Relaxed structures from a DFT study of MoF6 adsorbed on a free monolayer of h-BN

They can include metastable forms and reference structures, such as a clean host or a free molecule. Learned potentials proposed many of the starting structures, and made any amorphous part.

A slab (B25F6MoN25), relaxed in r2SCAN+rVV10 with the first atom held:
57
Lattice="12.5026 0 0 -6.2513 10.8276 0 0 0 21" pbc="T T F"
B 0 1.444 5.028
N 1.25 0.722 5.03
N 3.751 0.722 5.044
N 8.752 0.722 5.047
N 11.252 0.722 5.03
B 2.5 1.444 5.038
B 10.002 1.444 5.042
N 0 2.888 5.03
N 2.5 2.888 5.039
N 10.002 2.888 5.048
B -1.25 3.609 5.042
B 1.25 3.609 5.032
N -1.25 5.053 5.047
N 1.25 5.053 5.026
B 0.001 5.774 5.038
B 2.5 5.774 5.04
N 0 7.219 5.036
N 2.5 7.219 5.036
B -1.251 7.942 5.042
B 1.25 7.941 5.03
B 3.752 7.942 5.039
N -3.751 9.384 5.044
N -1.251 9.384 5.032
N 1.25 9.384 5.036
N 3.751 9.384 5.026
N 6.251 9.384 5.039
B -5.001 10.106 5.038
B -2.501 10.106 5.041
B -0.002 10.106 5.042
B 2.502 10.106 5.037
B 5.001 10.106 5.032
N 6.251 0.722 5.053
B 5.001 1.444 5.053
B 7.502 1.444 5.056
N 5.001 2.888 5.058
N 7.501 2.887 5.062
B 3.75 3.609 5.051
B 6.251 3.609 5.063
B 8.752 3.609 5.059
N 3.75 5.053 5.052
N 6.251 5.053 5.065
N 8.752 5.053 5.062
B -2.5 5.775 5.056
B 5.001 5.775 5.058
B 7.501 5.775 5.063
N -2.5 7.219 5.053
N 5.001 7.219 5.052
N 7.501 7.219 5.058
B -3.751 7.941 5.053
B 6.251 7.941 5.051
F 1.26 6.449 7.893
F -0.031 8.685 7.891
F 2.552 8.684 7.887
Mo 1.263 7.941 8.957
F -0.033 7.195 10.013
F 2.561 7.194 10.008
F 1.265 9.441 10.006

A slab (B25F6MoN25), relaxed in r2SCAN+rVV10 with the first atom held:
57
Lattice="12.5026 0 0 -6.2513 10.8276 0 0 0 21" pbc="T T F"
B 0 1.444 5.028
N 1.249 0.723 5.019
N 3.749 0.723 5.03
N 6.25 0.723 5.026
N 8.75 0.723 5.011
N 11.251 0.723 5.029
B 2.499 1.444 5.029
B 4.999 1.445 5.03
B 7.5 1.444 5.022
B 9.999 1.444 5.022
N -0.002 2.889 5.028
N 2.499 2.889 5.035
N 4.999 2.889 5.034
N 7.5 2.889 5.029
N 10.001 2.889 5.023
B -1.252 3.612 5.022
B 1.249 3.611 5.033
B 3.749 3.61 5.037
B 6.25 3.61 5.034
B 8.749 3.611 5.027
N -1.252 5.054 5.01
N 1.249 5.054 5.032
N 3.749 5.054 5.039
N 6.25 5.054 5.037
N 8.75 5.054 5.028
B -2.502 5.776 5.022
B -0.002 5.776 5.023
B 2.499 5.776 5.035
B 4.999 5.776 5.039
B 7.5 5.776 5.034
N -2.502 7.22 5.025
N -0.002 7.22 5.025
N 2.499 7.22 5.033
N 5 7.22 5.039
N 7.5 7.22 5.034
B -3.752 7.941 5.03
B -1.252 7.941 5.025
B 1.249 7.941 5.029
B 3.749 7.941 5.035
B 6.25 7.941 5.037
N -3.752 9.385 5.029
N -1.252 9.385 5.026
N 1.249 9.385 5.025
N 3.749 9.385 5.032
N 6.25 9.385 5.035
B -5.002 10.107 5.029
B -2.502 10.107 5.028
B -0.002 10.107 5.025
B 2.499 10.107 5.023
B 4.999 10.106 5.033
F 0.052 1.43 7.898
F 9.969 1.411 7.896
F -1.259 3.66 7.895
Mo -1.247 2.168 8.961
F 11.267 0.672 10.015
F 0.043 2.928 10.014
F 9.953 2.907 10.013

A slab (B25F6MoN25), relaxed in r2SCAN+rVV10 with the first atom held:
57
Lattice="12.5026 0 0 -6.2513 10.8276 0 0 0 21" pbc="T T F"
B 0 1.444 5.028
N 1.25 0.722 5.023
N 3.751 0.722 5.013
N 6.251 0.722 5.015
N 8.752 0.722 5.024
N 11.252 0.722 5.03
B 2.5 1.444 5.012
B 5.001 1.444 5.008
B 7.502 1.444 5.019
B 10.002 1.444 5.027
N 0 2.888 5.024
N 2.501 2.887 5
N 5.001 2.887 4.996
N 7.501 2.888 5.016
N 10.002 2.887 5.026
B -1.25 3.609 5.023
B 1.25 3.609 5.01
B 3.751 3.609 4.994
B 6.251 3.609 5.004
B 8.752 3.609 5.02
N -1.25 5.053 5.018
N 1.25 5.053 5
N 3.751 5.053 4.992
N 6.252 5.053 4.996
N 8.752 5.053 5.016
B -2.5 5.774 5.018
B 0 5.775 5.01
B 2.5 5.775 4.995
B 5.002 5.775 4.993
B 7.502 5.775 5.008
N -2.5 7.218 5.018
N 0 7.218 5.012
N 2.5 7.219 4.998
N 5.001 7.219 4.997
N 7.502 7.218 5.012
B -3.751 7.94 5.017
B -1.25 7.94 5.017
B 1.251 7.94 5.009
B 3.751 7.94 5.006
B 6.251 7.94 5.01
N -3.751 9.384 5.019
N -1.25 9.384 5.017
N 1.25 9.384 5.016
N 3.751 9.384 5.018
N 6.251 9.384 5.02
B -5.001 10.106 5.022
B -2.5 10.106 5.018
B 0 10.106 5.017
B 2.501 10.106 5.02
B 5.001 10.106 5.023
F 2.471 4.296 7.884
F 5.062 4.29 7.879
F 3.772 6.536 7.884
Mo 3.771 5.039 8.94
F 3.77 3.543 9.993
F 2.48 5.788 10
F 5.069 5.783 9.993

A slab (B25F6MoN25), relaxed in r2SCAN+rVV10 with the first atom held:
57
Lattice="12.5026 0 0 -6.2513 10.8276 0 0 0 21" pbc="T T F"
B 0 1.444 5.028
N 1.25 0.723 5.035
N 3.751 0.723 5.047
N 8.752 0.723 5.046
N 11.252 0.723 5.035
B 2.501 1.445 5.036
B 7.501 1.445 5.05
B 10.002 1.445 5.035
N 0 2.889 5.026
N 2.501 2.888 5.026
N 10.001 2.888 5.024
B -1.252 3.609 5.03
B 1.252 3.609 5.032
B 3.75 3.61 5.046
B 8.752 3.61 5.044
N -1.25 5.054 5.04
N 1.25 5.054 5.042
B 0 5.778 5.041
N 0 7.22 5.037
B -1.25 7.941 5.049
B -5.001 10.107 5.048
B 5.001 10.107 5.048
N 6.251 0.723 5.052
B 5.001 1.445 5.05
N 5.001 2.889 5.052
N 7.501 2.889 5.051
B 6.251 3.61 5.056
N 3.751 5.054 5.056
N 6.251 5.054 5.061
N 8.752 5.054 5.054
B -2.501 5.776 5.051
B 2.501 5.776 5.053
B 5.001 5.776 5.062
B 7.501 5.776 5.061
N -2.501 7.22 5.055
N 2.5 7.22 5.058
N 5.001 7.22 5.064
N 7.501 7.22 5.063
B -3.751 7.942 5.059
B 1.25 7.941 5.05
B 3.751 7.942 5.06
B 6.251 7.941 5.062
N -3.751 9.385 5.054
N -1.25 9.385 5.053
N 1.25 9.385 5.054
N 3.751 9.385 5.055
N 6.251 9.385 5.054
B -2.501 10.107 5.052
B 0 10.107 5.053
B 2.5 10.107 5.052
F -1.296 3.593 7.905
F 1.289 3.556 7.914
F 0.028 5.814 7.911
Mo 0.003 4.32 8.975
F -0.022 2.823 10.027
F 1.307 5.049 10.033
F -1.285 5.087 10.024
